Relaxed structures from a DFT study of gaseous PhCHO; name: benzaldehyde

They can include metastable forms and fragments. An ion may have rearranged or come apart. Learned potentials proposed many of the starting structures.

The neutral form of the molecule with SMILES O=Cc1ccccc1 (7 C, 6 H and 1 O atoms, singlet), relaxed in ωB97X-D3(BJ):
14
pbc="F F F"
O 3.008 -1.051 0.38
C 2.349 -0.05 0.214
C 0.867 -0.026 0.079
C 0.21 1.195 -0.106
C -1.179 1.231 -0.232
C -1.909 0.042 -0.173
C -1.255 -1.182 0.012
C 0.131 -1.218 0.138
H 2.842 0.952 0.15
H 0.793 2.121 -0.151
H -1.693 2.185 -0.378
H -2.998 0.067 -0.272
H -1.834 -2.108 0.056
H 0.666 -2.16 0.282

The cation of the molecule with SMILES O=Cc1ccccc1 (7 C, 6 H and 1 O atoms, charge +1, doublet), relaxed in ωB97X-D3(BJ):
14
pbc="F F F"
O 2.919 -1.115 0.374
C 2.383 -0.051 0.216
C 0.884 0.04 0.074
C 0.232 1.238 -0.108
C -1.176 1.231 -0.232
C -1.93 0.003 -0.171
C -1.282 -1.197 0.011
C 0.124 -1.194 0.136
H 2.943 0.909 0.163
H 0.784 2.181 -0.157
H -1.714 2.174 -0.378
H -3.018 0.046 -0.272
H -1.834 -2.139 0.06
H 0.685 -2.124 0.283

The anion of the molecule with SMILES O=Cc1ccccc1 (7 C, 6 H and 1 O atoms, charge -1, doublet), relaxed in ωB97X-D3(BJ):
14
pbc="F F F"
O 3.061 -1.081 0.382
C 2.34 -0.057 0.212
C 0.921 -0.024 0.084
C 0.203 1.207 -0.106
C -1.174 1.235 -0.232
C -1.941 0.045 -0.178
C -1.253 -1.177 0.012
C 0.125 -1.224 0.14
H 2.835 0.949 0.15
H 0.773 2.144 -0.151
H -1.681 2.198 -0.378
H -3.03 0.07 -0.279
H -1.826 -2.112 0.059
H 0.647 -2.174 0.286
